Relaxed surfaces of Ba2LuOsO6 (Fm-3m)

Miller indices refer to the conventional cell with roughly a = 8.3 Å. A slab's termination, or an adsorbate's site, needn't be the most stable one. Unless it was free, the lattice is the bulk crystal's, which may come from another functional.

A (100) slab (8 Ba, 4 Lu, 24 O and 4 Os atoms), relaxed in r2SCAN with the first 20 atoms held:
40
Lattice="5.8713 0 0 0 5.8713 0 0 0 30.4218" pbc="T T F"
Os 0 0 12.047
O 1.392 1.392 12.047
O 4.479 1.392 12.047
Lu 2.936 2.936 12.047
O 1.392 4.479 12.047
O 4.479 4.479 12.047
O 0 0 14.014
Ba 2.936 0 14.121
Ba 0 2.936 14.121
O 2.936 2.936 14.227
Lu 0 0 16.194
O 1.544 1.544 16.194
O 4.328 1.544 16.194
Os 2.936 2.936 16.194
O 1.544 4.328 16.194
O 4.328 4.328 16.194
O 2.936 2.936 18.162
Ba 2.936 0 18.268
Ba 0 2.936 18.268
O 0 0 18.375
Lu 0 0 7.933
O 1.559 1.559 7.97
O 4.312 1.559 7.97
O 1.559 4.312 7.97
O 4.312 4.312 7.97
Os 2.936 2.936 8.054
Ba 2.936 0 9.897
Ba 0 2.936 9.897
O 2.936 2.936 9.909
O 0 0 10.043
Os 0 0 20.374
O 1.392 1.392 20.366
O 4.479 1.392 20.366
Lu 2.936 2.936 20.403
O 1.392 4.479 20.366
O 4.479 4.479 20.366
O 0 0 22.33
Ba 2.936 0 22.289
Ba 0 2.936 22.289
O 2.936 2.936 22.53

A (110) slab (8 Ba, 4 Lu, 24 O and 4 Os atoms), relaxed in r2SCAN:
40
Lattice="5.8713 0 0 0 8.2945 0 0 0 27.3908" pbc="T T F"
O 1.444 4.147 8.066
O 4.427 4.147 8.066
Os 0 4.147 9.207
O 0 2.117 9.261
Ba 2.936 2.344 9.272
Ba 2.936 5.951 9.272
O 0 6.177 9.261
Lu 0 0 9.472
O 1.57 0 10.735
O 4.301 0 10.735
O 1.407 4.147 10.741
O 4.464 4.147 10.741
Os 2.936 0 12.189
O 2.936 1.962 12.198
Ba 0 2.151 12.224
Ba 0 6.144 12.224
O 2.936 6.332 12.198
Lu 2.936 4.147 12.278
O 1.543 0 13.567
O 4.328 0 13.567
O 1.393 4.147 13.823
O 4.478 4.147 13.823
Lu 0 0 15.113
Ba 2.936 1.996 15.167
O 0 2.185 15.193
Os 0 4.147 15.202
O 0 6.109 15.193
Ba 2.936 6.298 15.167
O 1.529 0 16.65
O 4.343 0 16.65
O 1.366 4.147 16.655
O 4.506 4.147 16.655
Lu 2.936 4.147 17.919
Ba 0 1.803 18.118
O 2.936 2.03 18.13
O 2.936 6.265 18.13
Ba 0 6.491 18.118
Os 2.936 0 18.184
O 1.491 0 19.325
O 4.38 0 19.325

A (311) slab (20 Ba, 10 Lu, 60 O and 10 Os atoms), relaxed in r2SCAN with the first 32 atoms held:
100
Lattice="10.1622 0 0 -3.3779 11.2398 0 0 0 28.3162" pbc="T T F"
Os 8.466 2.557 12.313
Os 6.777 8.177 12.313
Ba 5.078 1.536 12.939
O -0.09 1.588 12.907
O -0.892 4.253 12.906
O -1.779 7.208 12.907
Ba 3.389 7.156 12.939
O -2.581 9.873 12.906
O 4.189 4.332 13.036
O 2.5 9.952 13.036
Lu 1.689 0.514 13.565
Lu 0 6.134 13.565
O 7.662 2.316 14.093
O 5.973 7.935 14.093
O 2.581 2.395 14.223
O 1.779 5.06 14.222
Ba 6.774 5.112 14.19
O 0.892 8.015 14.223
O 0.09 10.68 14.222
Ba 5.085 10.732 14.19
Os 3.385 4.091 14.816
Os 1.696 9.711 14.816
O 5.878 0.167 15.41
Ba -0.004 3.069 15.442
O 4.991 3.122 15.41
O 4.189 5.787 15.41
Ba -1.693 8.689 15.442
O 3.302 8.741 15.41
O 0.797 0.246 15.539
O -0.892 5.866 15.539
Lu 6.77 2.048 16.068
Lu 5.081 7.667 16.068
O 8.677 2.602 7.612
O 6.988 8.222 7.612
Ba 3.556 4.142 8.101
Ba 1.867 9.762 8.101
O 4.345 1.316 8.167
O 2.657 6.936 8.166
Lu 0.093 3.1 8.663
Lu -1.596 8.72 8.663
Ba 6.823 2.061 9.015
Ba 5.135 7.681 9.015
O 1.814 2.006 9.146
O 5.762 4.793 9.054
O 0.907 4.976 9.149
O 0.125 7.626 9.146
O 4.073 10.413 9.054
O -0.782 10.596 9.149
Os 3.402 1.032 9.769
Os 1.713 6.651 9.768
O 4.926 0.008 10.493
Ba 10.158 0.006 10.465
O 4.114 2.713 10.505
O 9.306 2.81 10.529
O 3.237 5.627 10.493
Ba 8.469 5.625 10.465
O 2.426 8.332 10.505
O 7.617 8.43 10.529
Lu 5.112 4.61 11.013
Lu 3.423 10.23 11.013
O 2.487 0.755 11.564
O 0.798 6.375 11.564
O 7.69 0.862 11.736
O 6.885 3.543 11.736
Ba 1.727 3.588 11.681
O 6.001 6.482 11.736
Ba 0.038 9.208 11.681
O 5.196 9.163 11.736
Ba 3.29 0.985 16.545
Ba 1.601 6.605 16.545
O 8.551 1.019 16.735
O 2.604 3.807 16.669
O 6.862 6.638 16.735
O 0.915 9.427 16.669
O 7.648 3.928 16.788
O 5.959 9.547 16.788
Os 10.145 0.048 17.402
Os 8.456 5.668 17.402
O 0.765 1.79 17.926
Ba 5.196 4.699 17.93
O -0.924 7.41 17.926
Ba 3.507 10.318 17.93
O -0.107 4.62 17.992
O -1.796 10.24 17.992
O 5.993 1.628 18.105
O 4.303 7.248 18.105
Lu 1.688 3.643 18.513
Lu -0.001 9.263 18.513
O 7.542 5.443 19.038
O 5.853 11.064 19.038
Ba 8.349 2.657 19.136
O 2.635 5.576 19.079
Ba 6.661 8.276 19.136
O 0.946 11.196 19.079
Os 4.655 1.748 19.538
Os 2.966 7.368 19.538
O 3.053 2.418 19.893
O 1.364 8.039 19.893
O 5.835 2.884 20.248
O 4.146 8.503 20.248

A (210) slab (12 Ba, 6 Lu, 36 O and 6 Os atoms), relaxed in r2SCAN:
60
Lattice="8.3033 0 0 4.1516 9.2755 0 0 0 26.9376" pbc="T T F"
O 4.103 5.722 7.983
Ba 6.333 1.133 8.159
O 10.415 7.482 8.591
O 8.033 2.981 8.836
Os 4.098 7.293 8.909
O 6.094 7.303 8.903
O 4.341 2.674 8.967
Lu 8.256 7.516 9.009
Ba 2.185 4.341 9.432
O 12.332 9.179 9.635
Ba 6.176 4.576 9.749
O 4.231 0.043 9.883
Lu 8.375 1.865 10.601
O 8.397 6.322 10.638
O 2.221 1.906 10.699
Os 4.173 1.872 10.694
O 4.025 6.701 10.679
O 6.149 1.787 10.801
O 4.16 3.658 11.496
Ba 6.188 8.405 11.637
O 8.317 3.757 11.742
Ba 10.403 8.389 11.681
O 6.332 5.597 12.419
O 4.09 1.014 12.504
Os 8.308 5.539 12.511
O 8.378 0.788 12.64
Lu 4.142 5.542 12.568
O 10.267 5.55 12.582
O 8.282 7.357 13.31
Ba 2.049 2.789 13.471
Ba 6.255 2.764 13.467
O 4.172 7.47 13.627
O 8.228 4.764 14.297
Lu 4.161 0.01 14.369
O 6.339 0.001 14.356
Os 8.299 0.012 14.426
O 4.213 4.537 14.433
O 6.122 9.231 14.518
O 8.289 1.795 15.196
Ba 6.267 6.423 15.301
Ba 10.356 6.439 15.257
O 4.143 1.894 15.441
O 2.154 3.765 16.136
O 6.082 3.646 16.239
Os 4.13 3.68 16.243
Lu 8.232 3.686 16.336
O 8.429 8.127 16.258
O 4.058 8.505 16.299
O 4.071 5.508 17.055
Ba 2.128 0.976 17.188
O 8.427 5.648 17.302
Ba 6.119 1.212 17.506
Lu 4.199 7.311 17.929
O 3.962 2.878 17.97
O 6.361 7.524 18.034
Os 8.357 7.535 18.028
O 8.573 2.571 18.101
O 10.343 7.346 18.346
Ba 10.273 4.419 18.779
O 8.351 9.106 18.953
